Relaxed crystal structures

CoAsO4 (Imma), no spin, relaxed in r2SCAN+U:
{"group": "Imma", "cell": {"a": 5.429, "b": 5.906, "c": 7.453}, "sites": [["Co", "4a", 0, 0, 0], ["As", "4e", 0, 0.25, 0.3674], ["O", "8h", 0, 0.0064, 0.2545], ["O", "8i", 0.234, 0.25, -0.0012]]}

CoAsO4 (Cmcm), relaxed in r2SCAN+U:
{"group": "Cmcm", "cell": {"a": 5.464, "b": 7.926, "c": 6.342}, "sites": [["Co", "4a", 0, 0, 0], ["As", "4c", 0, 0.3516, 0.25], ["O", "8f", 0, 0.2349, 0.029], ["O", "8g", 0.254, 0.4764, 0.25]]}

CoAsO4 (I-4), relaxed in r2SCAN+U:
{"group": "I-4", "cell": {"a": 4.948, "c": 8.113}, "sites": [["As", "2a", 0, 0, 0], ["Co", "2c", 0, 0.5, 0.25], ["O", "8g", 0.1521, 0.2395, 0.1158]]}

CoAsO4 (Imma), relaxed in r2SCAN+U:
{"group": "Imma", "cell": {"a": 5.635, "b": 6.542, "c": 6.982}, "sites": [["Co", "4a", 0, 0, 0], ["As", "4e", 0, 0.25, 0.4004], ["O", "8h", 0, 0.0338, 0.2676], ["O", "8i", 0.2349, 0.25, -0.0188]]}

CoAsO4 (Pmn21), relaxed in r2SCAN+U:
{"group": "Pmn2_1", "cell": {"a": 5.734, "b": 4.902, "c": 4.655}, "sites": [["Co", "2a", 0, 0.0494, 0.99], ["As", "2a", 0, 0.6444, 0.4321], ["O", "2a", 0, 0.687, 0.7867], ["O", "2a", 0, 0.334, 0.2957], ["O", "4b", 0.2246, 0.8379, 0.2865]]}

LiCo2AsO6 (C2/m), no spin, relaxed in r2SCAN+U:
{"group": "C2/m", "cell": {"a": 4.844, "b": 8.392, "c": 5.132, "beta": 105.69}, "sites": [["As", "2b", 0, 0.5, 0], ["Co", "4g", 0, 0.1671, 0], ["Li", "2c", 0, 0, 0.5], ["O", "4i", 0.2254, 0, 0.1978], ["O", "8j", 0.2207, 0.3407, 0.1979]]}

Co2AsO6 (C2/m), relaxed in r2SCAN+U:
{"group": "C2/m", "cell": {"a": 4.868, "b": 8.432, "c": 4.962, "beta": 109.06}, "sites": [["Co", "4g", 0, 0.3333, 0], ["As", "2a", 0, 0, 0], ["O", "4i", 0.2603, 0, 0.7986], ["O", "8j", 0.2307, 0.1637, 0.2012]]}

Co2AsO6 (Pnnm), relaxed in r2SCAN+U:
{"group": "Pnnm", "cell": {"a": 4.326, "b": 4.785, "c": 7.979}, "sites": [["Co", "4e", 0, 0, 0.1799], ["As", "2c", 0, 0.5, 0], ["O", "4g", 0.2113, 0.173, 0], ["O", "8h", 0.2344, 0.6677, 0.1618]]}

Co2AsO6 (Pnn2), relaxed in r2SCAN+U:
{"group": "Pnn2", "cell": {"a": 4.278, "b": 4.832, "c": 7.936}, "sites": [["Co", "2a", 0, 0, 0], ["As", "2b", 0, 0.5, 0.181], ["Co", "2b", 0, 0.5, 0.8212], ["O", "4c", 0.2139, 0.3357, 0.0012], ["O", "4c", 0.2308, 0.8234, 0.1613], ["O", "4c", 0.2441, 0.8378, 0.8332]]}

Co2AsO6 (C2/m), relaxed in r2SCAN:
{"group": "C2/m", "cell": {"a": 4.866, "b": 8.428, "c": 4.938, "beta": 109.19}, "sites": [["Co", "4g", 0, 0.3333, 0], ["As", "2a", 0, 0, 0], ["O", "4i", 0.2621, 0, 0.7988], ["O", "8j", 0.2317, 0.1647, 0.2009]]}
